Relaxed structures from a DFT study of the 90° Shockley partial in GaP (F-43m)

They can include metastable forms and reference structures, such as a clean host or a free molecule. Learned potentials proposed many of the starting structures, and made any amorphous part.

A clean dipole's atoms and cell (144 Ga and 144 P atoms), relaxed in r2SCAN:
288
Lattice="18.859 -18.9432 0.0139 21.0793 18.9432 0.0754 0 0 7.7104" pbc="T T T"
P 18.658 -9.859 0.028
Ga 14.196 -9.046 0.03
P 21.004 -16.179 0.137
Ga 16.572 -15.366 0.132
P 16.461 -13.006 0.082
P 23.097 -13.021 0.075
Ga 18.688 -12.221 0.072
Ga 25.285 -12.203 0.06
P 11.947 -9.834 0.061
P 7.492 -6.632 0.067
Ga 9.733 -5.739 0.073
P 9.746 -3.328 0.113
Ga 5.048 -2.738 0.121
P 8.637 2.865 0.122
Ga 4.343 3.562 0.12
P 30.793 5.854 0.138
P 26.329 9.099 0.079
Ga 28.569 9.92 0.122
P 15.196 12.172 0.079
P 21.801 12.241 0.112
Ga 17.373 13.012 0.105
Ga 24.023 13.033 0.129
Ga 31.782 -2.949 0.204
Ga 2.435 0.402 0.2
P 35.42 2.777 0.226
Ga 30.812 3.453 0.153
Ga 33.029 6.718 0.156
P 17.252 15.376 0.179
P 23.906 15.393 0.178
Ga 19.434 16.191 0.185
P 4.674 -0.392 0.272
P 37.961 -0.391 0.285
Ga 35.708 0.418 0.341
P 31.3 -0.635 0.629
Ga 9.09 0.565 0.57
P 29.198 -0.64 1.458
Ga 11.418 0.568 1.465
P 15.864 -0.396 1.736
Ga 24.782 0.427 1.742
P 26.471 -3.602 1.832
Ga 28.686 -2.953 1.786
Ga 15.517 -2.738 1.848
Ga 22.195 -2.734 1.844
P 22.528 -0.38 1.797
Ga 18.11 0.397 1.797
Ga 14.035 3.578 1.849
P 21.968 -9.866 1.949
P 28.56 -9.855 1.908
Ga 24.172 -9.069 1.936
P 30.778 -6.835 1.902
P 17.595 -6.702 1.906
P 24.195 -6.713 1.895
Ga 26.406 -5.963 1.878
Ga 13.123 -5.851 1.909
Ga 19.829 -5.909 1.897
P 13.219 -3.486 1.854
P 19.963 -3.545 1.855
P 18.368 2.755 1.858
P 25.059 2.776 1.86
P 11.836 2.87 1.864
Ga 27.344 3.528 1.873
Ga 20.593 3.566 1.868
P 14.108 5.926 1.884
P 20.701 5.93 1.917
Ga 16.309 6.702 1.908
Ga 22.927 6.73 1.934
Ga 9.715 6.754 1.897
Ga 11.93 9.778 1.897
P 13.094 -13.015 2.016
P 19.794 -13.017 2.006
Ga 15.334 -12.216 2.003
Ga 22.005 -12.228 1.997
P 15.314 -9.849 1.963
Ga 17.551 -9.065 1.95
Ga 10.831 -8.997 1.988
P 10.851 -6.599 1.991
Ga 32.956 -6.024 2.025
Ga 6.321 -5.868 1.997
P 6.24 -3.505 2.037
Ga 7.582 3.638 2.041
P 27.413 5.904 1.954
P 7.517 5.981 1.978
P 16.327 9.055 1.95
P 22.962 9.094 1.985
Ga 18.523 9.867 1.973
Ga 25.194 9.888 2.009
P 18.478 12.229 2.027
Ga 20.681 13.029 2.045
P 17.691 -16.166 2.067
Ga 19.906 -15.376 2.057
P 32.882 -3.675 2.118
Ga 35.011 -2.773 2.132
Ga 8.469 -2.615 2.08
P 1.353 -0.399 2.124
P 32.023 2.698 2.128
P 5.425 2.767 2.056
Ga 34.267 3.559 2.141
Ga 29.666 6.691 2.05
P 29.685 9.086 2.053
P 25.168 12.255 2.052
P 20.553 15.389 2.104
Ga 22.759 16.186 2.114
Ga 5.757 0.408 2.215
Ga 39.048 0.415 2.205
P 34.619 -0.416 2.299
P 7.994 -0.314 2.445
Ga 32.344 0.362 2.442
P 12.52 -0.31 3.455
Ga 28.156 0.366 3.503
P 25.873 -0.399 3.641
Ga 14.775 0.392 3.646
P 29.67 -3.797 3.743
P 19.195 -0.396 3.728
Ga 21.441 0.42 3.732
Ga 27.458 -9.11 3.836
P 27.457 -6.773 3.812
P 14.235 -6.674 3.842
P 20.918 -6.704 3.829
Ga 29.679 -6.118 3.818
Ga 16.49 -5.904 3.828
Ga 23.133 -5.903 3.818
P 16.62 -3.544 3.781
P 23.256 -3.537 3.775
Ga 18.877 -2.749 3.78
Ga 25.475 -2.748 3.751
Ga 12.116 -2.626 3.777
P 28.495 2.701 3.792
P 15.073 2.75 3.77
P 21.694 2.778 3.791
Ga 17.284 3.541 3.789
Ga 23.943 3.577 3.795
Ga 10.797 3.69 3.813
P 17.389 5.905 3.832
P 10.809 6.016 3.817
Ga 13.031 6.705 3.814
Ga 19.597 6.715 3.849
P 13.033 9.04 3.828
P 16.461 -13.006 3.937
P 23.097 -13.021 3.93
Ga 18.688 -12.221 3.928
Ga 25.285 -12.203 3.915
P 18.658 -9.859 3.883
P 25.251 -9.858 3.868
P 11.947 -9.834 3.916
Ga 20.879 -9.069 3.872
Ga 14.196 -9.046 3.886
P 7.492 -6.632 3.922
Ga 9.733 -5.74 3.929
P 24.044 5.941 3.857
Ga 26.292 6.721 3.885
P 19.626 9.079 3.897
P 26.329 9.099 3.934
Ga 15.231 9.823 3.881
Ga 21.841 9.878 3.917
P 15.196 12.172 3.935
P 21.004 -16.179 3.992
Ga 16.572 -15.366 3.988
P 9.746 -3.329 3.968
Ga 5.048 -2.738 3.976
P 8.637 2.865 3.977
Ga 30.812 3.453 4.008
Ga 4.343 3.562 3.975
P 30.793 5.854 3.993
Ga 33.029 6.718 4.011
Ga 28.569 9.92 3.977
P 21.801 12.241 3.967
Ga 17.373 13.012 3.96
Ga 24.023 13.033 3.984
P 17.252 15.376 4.034
P 23.906 15.393 4.033
Ga 19.434 16.191 4.041
Ga 31.782 -2.949 4.059
P 4.674 -0.392 4.127
P 37.961 -0.391 4.141
Ga 2.435 0.402 4.055
P 35.419 2.777 4.082
Ga 35.708 0.418 4.196
Ga 9.09 0.564 4.424
P 31.299 -0.635 4.483
P 29.197 -0.64 5.314
Ga 11.418 0.568 5.321
Ga 28.686 -2.953 5.641
P 15.865 -0.396 5.591
Ga 24.782 0.427 5.598
Ga 26.406 -5.963 5.733
P 26.471 -3.602 5.687
P 13.219 -3.486 5.71
P 19.963 -3.545 5.711
Ga 15.517 -2.738 5.703
Ga 22.195 -2.734 5.699
P 22.528 -0.38 5.652
Ga 18.11 0.397 5.652
P 18.368 2.755 5.713
P 25.06 2.776 5.715
P 11.836 2.87 5.719
Ga 27.344 3.528 5.728
Ga 14.035 3.578 5.704
Ga 20.593 3.566 5.723
P 14.108 5.926 5.739
P 21.968 -9.866 5.805
P 28.56 -9.855 5.763
P 15.314 -9.849 5.818
Ga 17.551 -9.065 5.805
Ga 24.172 -9.07 5.792
Ga 10.831 -8.997 5.843
P 30.778 -6.835 5.757
P 17.595 -6.702 5.761
P 24.195 -6.713 5.751
P 10.851 -6.599 5.846
Ga 13.123 -5.851 5.765
Ga 19.829 -5.909 5.752
P 20.701 5.93 5.772
P 27.413 5.904 5.809
P 7.517 5.981 5.833
Ga 16.309 6.702 5.764
Ga 22.927 6.73 5.789
Ga 9.715 6.754 5.752
P 16.327 9.055 5.806
P 22.962 9.094 5.84
Ga 11.93 9.778 5.752
Ga 18.523 9.867 5.828
P 17.691 -16.166 5.922
Ga 19.906 -15.376 5.913
P 13.094 -13.015 5.871
P 19.794 -13.017 5.861
Ga 15.334 -12.216 5.858
Ga 22.005 -12.228 5.852
Ga 32.956 -6.024 5.88
Ga 6.321 -5.868 5.852
P 6.24 -3.505 5.892
Ga 8.47 -2.615 5.935
P 5.425 2.767 5.912
Ga 7.582 3.638 5.896
Ga 29.666 6.691 5.905
P 29.685 9.086 5.908
Ga 25.194 9.888 5.864
P 18.478 12.229 5.882
P 25.168 12.255 5.908
Ga 20.681 13.029 5.9
P 32.881 -3.674 5.973
Ga 35.011 -2.773 5.987
P 1.353 -0.398 5.979
P 32.023 2.698 5.983
Ga 34.267 3.559 5.997
P 20.553 15.389 5.959
Ga 22.759 16.186 5.969
Ga 5.757 0.408 6.07
Ga 39.048 0.415 6.06
P 34.618 -0.416 6.154
P 7.994 -0.314 6.3
Ga 32.343 0.362 6.297
P 12.521 -0.31 7.31
Ga 28.156 0.367 7.358
P 25.873 -0.399 7.496
Ga 14.775 0.392 7.501
P 29.67 -3.798 7.598
P 16.62 -3.544 7.636
P 23.256 -3.537 7.63
Ga 18.877 -2.749 7.635
Ga 25.475 -2.748 7.606
Ga 12.116 -2.626 7.633
P 19.195 -0.396 7.584
Ga 21.441 0.42 7.587
P 28.495 2.701 7.647
P 15.073 2.75 7.625
P 21.694 2.778 7.647
Ga 17.284 3.541 7.644
Ga 23.943 3.577 7.65
P 25.251 -9.858 7.723
Ga 20.879 -9.069 7.727
Ga 27.458 -9.11 7.691
P 27.457 -6.773 7.667
P 14.235 -6.674 7.697
P 20.918 -6.704 7.684
Ga 29.679 -6.118 7.673
Ga 16.49 -5.904 7.684
Ga 23.133 -5.903 7.673
Ga 10.797 3.69 7.668
P 17.389 5.905 7.687
P 24.044 5.941 7.712
P 10.809 6.016 7.672
Ga 13.031 6.705 7.669
Ga 19.597 6.715 7.704
Ga 26.292 6.721 7.74
P 13.033 9.04 7.683
Ga 15.231 9.823 7.736
P 19.626 9.079 7.752
Ga 21.841 9.878 7.772

A clean dipole's atoms and cell (144 Ga and 144 P atoms), relaxed in r2SCAN:
288
Lattice="18.8683 -18.9558 0.055 21.1176 18.9558 0.086 0 0 7.7104" pbc="T T T"
P 19.213 -9.874 0.061
Ga 14.734 -9.09 0.052
Ga 21.43 -9.074 0.07
Ga 28.037 -9.071 0.102
P 14.772 -6.701 0.067
P 21.468 -6.715 0.081
P 28.038 -6.748 0.101
Ga 30.258 -6.027 0.109
Ga 17.028 -5.929 0.077
Ga 23.688 -5.904 0.087
P 17.141 -3.556 0.094
P 23.798 -3.551 0.093
Ga 32.406 -2.854 0.124
Ga 19.411 -2.762 0.093
Ga 26.033 -2.757 0.097
Ga 12.66 -2.738 0.094
P 32.063 -0.559 0.146
P 19.672 -0.402 0.11
P 26.335 -0.414 0.092
Ga 15.431 0.418 0.144
Ga 21.945 0.41 0.099
P 15.65 2.773 0.095
P 22.248 2.765 0.093
Ga 24.528 3.548 0.094
Ga 17.877 3.569 0.096
P 17.965 5.923 0.084
P 24.621 5.92 0.091
P 11.38 6.081 0.065
Ga 20.189 6.722 0.087
Ga 13.609 6.775 0.07
P 13.604 9.094 0.064
P 20.21 9.081 0.081
Ga 15.813 9.869 0.073
Ga 22.433 9.87 0.085
P 15.775 12.202 0.07
Ga 17.961 13.025 0.074
P 13.192 -0.396 0.194
P 8.811 -0.309 1.662
Ga 6.402 0.45 1.829
P 11.395 -6.656 1.948
Ga 6.88 -5.915 1.931
P 6.823 -3.527 1.917
Ga 9.061 -2.696 1.902
P 1.956 -0.415 1.886
P 6.001 2.791 1.905
Ga 8.124 3.706 1.896
P 8.086 6.028 1.939
Ga 18.576 -18.551 1.957
P 18.265 -16.188 1.964
Ga 20.461 -15.384 1.965
P 13.653 -13.058 1.96
P 20.358 -13.025 1.977
Ga 15.879 -12.255 1.97
Ga 22.556 -12.22 1.983
P 15.865 -9.878 1.978
P 22.53 -9.866 1.997
Ga 11.374 -9.072 1.953
Ga 18.097 -9.089 1.989
Ga 24.732 -9.049 2.007
P 31.351 -6.789 2.04
P 18.139 -6.72 2.001
P 24.758 -6.708 2.015
Ga 13.659 -5.907 2.002
Ga 20.376 -5.923 2.008
Ga 26.976 -5.935 2.026
P 20.495 -3.559 2.017
P 27.044 -3.599 2.025
P 13.75 -3.519 2.037
Ga 16.053 -2.761 2.03
Ga 29.262 -2.848 2.027
Ga 22.74 -2.747 2.019
P 29.648 -0.558 2.007
P 23.013 -0.393 2.02
Ga 25.286 0.395 2.018
P 32.631 2.651 2.043
P 18.927 2.756 2.026
P 25.624 2.751 2.021
P 12.375 2.934 1.977
Ga 27.946 3.48 2.024
Ga 34.849 3.515 2.047
Ga 14.63 3.635 2.008
Ga 21.176 3.563 2.023
P 21.277 5.926 2.016
P 27.99 5.873 2.024
P 14.671 5.966 2.001
Ga 30.257 6.624 2.034
Ga 16.894 6.732 2.009
Ga 23.52 6.713 2.018
Ga 10.282 6.814 1.99
P 30.27 9.039 2.03
P 10.273 9.131 1.982
P 16.902 9.075 2.002
P 23.549 9.083 2.014
Ga 12.502 9.852 1.991
Ga 19.11 9.875 2.008
Ga 25.787 9.864 2.018
P 19.068 12.229 2.003
P 25.765 12.244 2.012
Ga 14.673 12.975 1.997
Ga 21.272 13.022 2.006
P 21.169 15.382 2
Ga 23.365 16.175 1.999
P 33.48 -3.655 2.052
Ga 35.622 -2.783 2.054
P 16.37 -0.402 2.107
P 35.353 -0.428 2.055
Ga 33.057 0.283 2.066
Ga 18.642 0.404 2.062
Ga 12.464 0.644 2.111
P 5.293 -0.403 3.737
Ga 9.16 0.653 3.714
Ga 5.616 -2.771 3.833
Ga 3.029 0.407 3.788
Ga 4.886 3.591 3.833
P 21.581 -16.191 3.885
Ga 17.125 -15.397 3.893
P 17.022 -13.03 3.899
P 23.666 -13.013 3.907
Ga 12.487 -12.298 3.885
Ga 19.237 -12.237 3.906
Ga 25.84 -12.165 3.918
P 12.494 -9.889 3.884
P 19.212 -9.872 3.918
P 25.824 -9.835 3.933
Ga 14.736 -9.098 3.907
Ga 21.43 -9.073 3.926
P 8.031 -6.692 3.863
P 14.78 -6.713 3.921
P 21.466 -6.713 3.937
Ga 17.034 -5.937 3.93
Ga 23.688 -5.904 3.943
Ga 10.265 -5.845 3.871
P 17.154 -3.567 3.946
P 23.795 -3.55 3.948
P 10.274 -3.416 3.852
Ga 19.422 -2.768 3.948
Ga 12.598 -2.703 3.946
P 26.328 -0.414 3.947
Ga 28.639 0.281 3.937
P 15.616 2.779 3.949
P 22.255 2.765 3.95
P 9.197 2.944 3.85
Ga 24.532 3.549 3.95
Ga 17.863 3.562 3.946
Ga 11.397 3.712 3.95
P 17.958 5.92 3.939
P 24.622 5.92 3.947
P 11.376 6.029 3.917
Ga 20.185 6.719 3.941
Ga 13.601 6.756 3.931
P 13.599 9.08 3.92
P 20.209 9.079 3.936
P 26.908 9.07 3.947
Ga 15.809 9.862 3.929
Ga 22.432 9.869 3.94
P 15.773 12.197 3.926
P 22.397 12.234 3.934
Ga 17.959 13.022 3.93
Ga 24.617 13.016 3.937
P 17.867 15.374 3.927
P 24.522 15.384 3.926
Ga 20.044 16.187 3.928
Ga 28.034 -9.062 3.958
P 28.037 -6.743 3.957
Ga 30.258 -6.025 3.964
P 30.254 -3.725 3.957
Ga 32.405 -2.853 3.979
Ga 26.032 -2.758 3.952
P 32.062 -0.558 3.997
P 19.716 -0.412 3.965
P 38.654 -0.404 3.978
Ga 15.259 0.439 4.018
Ga 21.971 0.41 3.955
Ga 36.388 0.389 3.984
P 29.05 2.657 3.953
P 36.031 2.752 3.976
Ga 31.403 3.355 3.966
P 31.377 5.793 3.964
Ga 26.884 6.682 3.95
Ga 29.153 9.857 3.955
P 12.84 -0.317 4.165
P 8.458 -0.391 5.631
P 2.004 -0.403 5.742
Ga 6.23 0.429 5.699
Ga 18.603 -18.551 5.813
P 18.271 -16.19 5.819
Ga 20.468 -15.389 5.819
P 13.651 -13.058 5.815
P 20.362 -13.029 5.832
Ga 15.878 -12.254 5.827
Ga 22.559 -12.222 5.838
P 15.864 -9.877 5.836
Ga 11.375 -9.075 5.81
Ga 18.096 -9.087 5.846
P 11.398 -6.66 5.802
Ga 6.864 -5.937 5.787
Ga 13.661 -5.907 5.842
P 6.787 -3.561 5.772
Ga 9.011 -2.735 5.752
P 5.976 2.787 5.758
Ga 8.1 3.711 5.787
P 8.076 6.032 5.789
Ga 10.278 6.809 5.834
P 10.271 9.127 5.829
Ga 12.5 9.85 5.843
P 22.532 -9.868 5.852
Ga 24.733 -9.052 5.862
P 31.349 -6.79 5.893
P 18.138 -6.718 5.86
P 24.758 -6.71 5.871
Ga 20.375 -5.922 5.866
Ga 26.976 -5.935 5.883
P 33.478 -3.656 5.907
P 20.495 -3.559 5.878
P 27.043 -3.6 5.881
P 13.75 -3.519 5.857
Ga 16.053 -2.773 5.869
Ga 29.262 -2.848 5.882
Ga 35.62 -2.784 5.909
Ga 22.741 -2.746 5.877
P 29.647 -0.558 5.859
P 16.373 -0.414 5.89
P 23.015 -0.393 5.886
P 35.344 -0.43 5.909
Ga 33.049 0.283 5.922
Ga 18.645 0.404 5.875
Ga 25.287 0.396 5.879
P 32.629 2.652 5.898
P 18.921 2.756 5.874
P 25.625 2.751 5.878
P 12.433 2.913 5.88
Ga 27.946 3.481 5.88
Ga 34.847 3.516 5.902
Ga 14.636 3.642 5.883
Ga 21.172 3.561 5.874
P 21.274 5.924 5.87
P 27.991 5.873 5.88
P 14.683 5.972 5.862
Ga 30.257 6.625 5.89
Ga 16.898 6.74 5.865
Ga 23.517 6.709 5.873
P 30.27 9.04 5.885
P 16.907 9.081 5.858
P 23.544 9.078 5.869
Ga 19.114 9.88 5.862
Ga 25.781 9.855 5.873
P 19.072 12.234 5.858
P 25.752 12.23 5.868
Ga 14.671 12.974 5.852
Ga 21.277 13.027 5.861
P 21.177 15.388 5.856
Ga 23.375 16.182 5.853
Ga 11.937 0.651 6.234
Ga 9.704 0.661 7.309
Ga 17.124 -15.398 7.746
Ga 12.488 -12.298 7.741
P 12.495 -9.888 7.74
P 8.039 -6.684 7.717
Ga 10.275 -5.829 7.72
P 10.298 -3.389 7.695
Ga 5.618 -2.782 7.7
P 5.296 -0.411 7.666
Ga 3.029 0.408 7.689
P 9.191 2.926 7.681
Ga 4.888 3.591 7.692
Ga 11.339 3.783 7.732
P 21.582 -16.19 7.75
P 17.022 -13.032 7.753
P 23.668 -13.014 7.767
Ga 19.237 -12.238 7.759
Ga 25.843 -12.168 7.777
P 25.825 -9.837 7.791
P 30.254 -3.726 7.812
P 38.652 -0.403 7.822
Ga 28.645 0.281 7.792
Ga 36.386 0.388 7.831
P 29.052 2.658 7.808
P 36.03 2.752 7.829
Ga 31.404 3.356 7.822
P 31.378 5.793 7.819
Ga 26.884 6.683 7.806
P 26.91 9.072 7.803
Ga 29.156 9.862 7.811
P 22.397 12.234 7.791
Ga 24.616 13.015 7.794
P 17.868 15.375 7.782
P 24.521 15.383 7.785
Ga 20.044 16.188 7.781

The stacking fault alone (6 Ga and 6 P atoms), relaxed in r2SCAN:
12
Lattice="3.3387 0 1.9276 2.2258 18.9202 0 0 0 3.8552" pbc="T T T"
Ga 2.226 6.705 1.928
P 2.226 9.066 1.928
Ga 4.451 9.853 1.928
P 4.451 12.214 1.928
Ga 2.226 16.153 1.928
P 2.226 18.524 1.928
Ga 1.113 0.399 3.855
P 1.113 2.77 3.855
Ga 3.338 3.559 3.855
P 3.338 5.919 3.855
Ga 3.338 13 3.855
P 3.338 15.36 3.855

A clean dipole's atoms and cell (144 Ga and 144 P atoms), relaxed in r2SCAN:
288
Lattice="18.8731 -18.9395 0.0165 21.1279 18.9395 -0.0294 0 0 7.7104" pbc="T T T"
Ga 21.846 -15.377 0.012
P 15.072 -13.01 0.011
P 21.749 -13.014 0.008
Ga 17.306 -12.219 0.012
P 10.559 -9.854 0.021
P 17.277 -9.853 0.008
Ga 19.509 -9.069 0.007
P 19.546 -6.705 0.007
P 26.159 -6.719 0.002
Ga 28.375 -5.965 0.022
Ga 8.265 -5.873 0.016
Ga 21.775 -5.914 0.004
P 28.439 -3.596 0.017
P 34.831 -3.647 -0.007
P 8.175 -3.513 0.013
P 21.899 -3.549 0.001
Ga 3.654 -2.752 0.014
Ga 17.499 -2.754 0.001
P 17.838 -0.405 0.001
Ga 1.047 0.4 0.015
Ga 7.591 0.392 0.049
P 34.079 2.717 0.004
P 20.338 2.761 -0.003
P 13.815 2.886 -0.008
Ga 16.006 3.607 0
Ga 22.577 3.564 -0.006
Ga 36.306 3.567 -0.012
P 16.075 5.949 0.007
P 22.684 5.924 -0.001
P 29.432 5.868 0.034
Ga 18.279 6.721 -0.001
Ga 24.924 6.707 0.003
Ga 31.678 6.693 0.001
P 11.668 9.048 -0.01
P 18.296 9.074 0.004
P 24.956 9.073 0
Ga 13.876 9.81 0.027
Ga 20.505 9.868 -0.005
Ga 27.192 9.869 0.011
P 20.463 12.229 -0.009
P 27.165 12.237 -0.006
Ga 16.047 12.944 -0.005
Ga 22.678 13.022 -0.012
P 22.564 15.382 -0.022
Ga 18.121 16.15 -0.021
P 3.294 -0.399 0.067
Ga 29.416 3.479 0.089
P 13.85 12.157 0.069
Ga 30.658 -2.894 0.225
Ga 13.39 0.587 0.232
P 31.261 -0.6 0.75
Ga 11.165 0.583 1.293
P 33.327 -0.599 1.642
P 11.774 -3.425 1.788
P 10.554 2.829 1.825
P 16.321 -16.168 1.935
Ga 18.541 -15.368 1.939
P 18.428 -13.01 1.936
P 25.041 -12.982 1.914
Ga 13.914 -12.248 1.94
Ga 20.647 -12.224 1.934
P 13.91 -9.862 1.934
P 20.614 -9.863 1.932
P 27.219 -9.862 1.916
Ga 16.156 -9.066 1.938
Ga 22.828 -9.07 1.931
Ga 29.439 -9.143 1.929
P 29.431 -6.807 1.936
P 16.197 -6.693 1.941
P 22.858 -6.711 1.93
P 9.451 -6.627 1.939
Ga 18.445 -5.912 1.935
Ga 25.074 -5.939 1.927
Ga 11.712 -5.811 1.874
P 25.169 -3.575 1.923
P 4.823 -3.527 1.949
P 18.574 -3.547 1.939
Ga 33.749 -2.922 1.933
Ga 27.381 -2.823 1.938
Ga 14.126 -2.695 1.904
Ga 20.821 -2.747 1.926
P 27.708 -0.462 1.868
P 21.149 -0.394 1.907
Ga 23.411 0.407 1.858
Ga 37.751 0.413 1.894
P 4.07 2.764 1.921
P 17.045 2.76 1.928
P 23.7 2.761 1.911
Ga 32.838 3.439 1.933
Ga 25.979 3.526 1.919
Ga 6.241 3.61 1.89
Ga 19.258 3.557 1.928
Ga 12.717 3.669 1.899
P 32.793 5.842 1.92
P 19.362 5.918 1.928
P 26.056 5.9 1.925
P 12.764 5.996 1.925
Ga 8.368 6.738 1.874
Ga 14.979 6.715 1.934
Ga 21.58 6.717 1.927
P 21.613 9.081 1.926
P 28.336 9.07 1.939
Ga 17.187 9.844 1.933
Ga 23.839 9.875 1.926
P 17.147 12.198 1.932
P 23.811 12.241 1.92
Ga 19.344 13.002 1.92
Ga 26.04 13.048 1.924
P 19.231 15.362 1.907
Ga 21.424 16.17 1.904
P 21.102 18.531 1.906
Ga 9.441 -9.022 1.953
Ga 31.627 -6.058 2.04
Ga 7.057 -2.682 1.98
P 14.64 -0.381 1.977
Ga 4.446 0.407 1.979
Ga 16.837 0.397 1.953
Ga 28.311 6.679 1.966
P 14.985 9.058 1.951
P 6.732 -0.327 2.099
P 30.49 2.657 2.068
P 31.586 -3.719 2.173
Ga 29.86 0.368 2.378
P 11.318 -0.348 3.522
Ga 26.602 0.386 3.747
Ga 34.297 0.389 3.716
Ga 26.117 -9.115 3.848
P 12.815 -6.629 3.834
Ga 24.12 -2.766 3.846
Ga 10.758 -2.64 3.769
P 24.396 -0.408 3.821
P 36.592 -0.413 3.76
Ga 1.069 0.405 3.84
P 34.049 2.739 3.838
P 13.745 2.765 3.814
P 7.282 2.888 3.838
Ga 15.952 3.544 3.85
Ga 22.591 3.559 3.843
Ga 36.299 3.555 3.826
Ga 9.479 3.655 3.769
P 22.697 5.926 3.849
P 9.467 5.994 3.795
P 24.977 9.092 3.849
P 20.455 12.217 3.848
P 27.219 12.294 3.847
Ga 22.669 13.012 3.844
P 22.55 15.372 3.834
Ga 18.121 16.17 3.826
P 19.648 -16.174 3.865
Ga 21.855 -15.377 3.868
P 15.068 -13.021 3.863
P 21.745 -13.02 3.862
Ga 17.304 -12.227 3.862
Ga 23.95 -12.23 3.855
P 10.56 -9.862 3.874
P 17.279 -9.862 3.861
P 23.909 -9.877 3.856
Ga 19.51 -9.075 3.859
Ga 12.794 -9.021 3.854
P 26.118 -6.773 3.855
P 19.549 -6.712 3.858
Ga 28.337 -6.091 3.863
Ga 15.083 -5.87 3.866
Ga 21.774 -5.916 3.855
Ga 8.338 -5.767 3.873
P 28.33 -3.769 3.852
P 21.895 -3.555 3.851
P 34.838 -3.62 3.878
P 15.182 -3.501 3.874
P 8.358 -3.355 3.875
Ga 3.632 -2.762 3.865
Ga 17.474 -2.737 3.864
P 3.296 -0.404 3.863
P 17.833 -0.39 3.914
Ga 13.529 0.386 3.887
Ga 20.087 0.404 3.866
P 27.076 2.717 3.872
P 20.351 2.762 3.851
P 16.046 5.905 3.86
P 29.427 5.862 3.919
Ga 11.672 6.742 3.85
Ga 18.257 6.694 3.854
Ga 24.937 6.717 3.85
Ga 31.679 6.682 3.856
P 11.665 9.078 3.857
P 18.285 9.052 3.856
Ga 13.884 9.801 3.886
Ga 20.494 9.856 3.853
Ga 27.218 9.905 3.859
P 13.867 12.138 3.926
Ga 16.047 12.96 3.866
Ga 29.401 3.473 3.986
Ga 30.445 -2.923 4.103
Ga 7.727 0.581 4.098
P 29.878 -0.614 4.647
Ga 9.947 0.576 5.163
P 27.803 -0.605 5.514
P 33.419 -0.465 5.692
Ga 37.727 0.403 5.7
P 10.522 2.822 5.68
Ga 12.724 3.574 5.749
Ga 8.373 6.73 5.739
P 21.114 18.541 5.733
P 16.3 -16.175 5.785
Ga 18.528 -15.379 5.791
P 18.42 -13.018 5.792
P 25.04 -12.981 5.796
Ga 13.948 -12.21 5.79
Ga 20.641 -12.231 5.791
P 20.607 -9.869 5.789
P 27.221 -9.863 5.776
P 13.927 -9.838 5.779
Ga 16.169 -9.057 5.786
Ga 22.821 -9.079 5.782
Ga 29.435 -9.122 5.803
Ga 9.441 -9.026 5.801
P 29.43 -6.783 5.811
P 16.209 -6.693 5.781
P 22.846 -6.722 5.785
P 9.45 -6.631 5.798
Ga 25.062 -5.964 5.783
Ga 18.454 -5.912 5.784
Ga 11.708 -5.814 5.781
P 4.8 -3.553 5.785
P 18.584 -3.552 5.781
P 25.135 -3.609 5.783
P 11.761 -3.424 5.779
Ga 27.343 -2.914 5.762
Ga 20.829 -2.752 5.781
Ga 33.731 -2.831 5.79
Ga 7.019 -2.696 5.784
Ga 14.085 -2.675 5.823
P 21.159 -0.4 5.787
Ga 4.29 0.399 5.821
Ga 16.685 0.404 5.834
Ga 23.388 0.418 5.767
P 4.064 2.767 5.784
P 17.025 2.757 5.783
P 23.683 2.77 5.779
Ga 19.251 3.546 5.776
Ga 32.92 3.546 5.805
Ga 6.244 3.61 5.787
Ga 25.947 3.554 5.775
P 12.753 5.93 5.764
P 19.357 5.911 5.781
P 26.045 5.919 5.785
P 32.843 5.913 5.782
Ga 14.962 6.692 5.789
Ga 21.579 6.707 5.776
Ga 28.297 6.703 5.821
P 14.979 9.041 5.809
P 21.611 9.071 5.778
P 28.33 9.085 5.794
Ga 17.185 9.828 5.784
Ga 23.837 9.863 5.777
P 17.153 12.181 5.783
P 23.802 12.227 5.77
Ga 19.344 13.007 5.773
Ga 26.029 13.029 5.769
P 19.23 15.371 5.758
Ga 21.426 16.177 5.76
Ga 31.635 -6.047 5.866
P 6.479 -0.382 5.856
P 14.39 -0.324 5.943
P 30.685 2.705 5.928
P 31.604 -3.704 5.951
Ga 31.283 0.41 6.232
P 9.794 -0.372 7.372
Ga 10.402 -2.664 7.617
P 24.549 -0.406 7.633
Ga 26.853 0.39 7.584
Ga 34.533 0.375 7.572
Ga 9.495 3.625 7.624
P 19.639 -16.175 7.721
Ga 23.946 -12.191 7.711
P 23.922 -9.84 7.711
Ga 26.138 -9.075 7.703
Ga 12.803 -9.046 7.711
P 12.843 -6.669 7.689
Ga 15.103 -5.897 7.711
P 15.23 -3.538 7.707
Ga 24.129 -2.754 7.704
P 36.737 -0.42 7.659
Ga 20.068 0.405 7.695
P 27.112 2.736 7.677
P 7.333 2.776 7.694
P 9.463 5.967 7.66
Ga 11.674 6.708 7.689
